Relaxed surfaces of Hg4Se3S (P-4m2)

Miller indices refer to the conventional cell with roughly a = 4.3 Å, c = 12.2 Å. A slab's termination, or an adsorbate's site, needn't be the most stable one. Unless it was free, the lattice is the bulk crystal's, which may come from another functional.

A (001) slab (4 Hg, 1 S and 3 Se atoms), relaxed in r2SCAN with the first 3 atoms held:
8
Lattice="4.3268 0 0 0 4.3268 0 0 0 24.8102" pbc="T T F"
Se 2.163 2.163 11.468
Hg 2.163 0 13.034
Se 0 0 14.604
Hg 2.163 0 7.138
S 0 0 8.428
Hg 0 2.163 9.984
Hg 0 2.163 16.33
Se 2.163 2.163 17.7
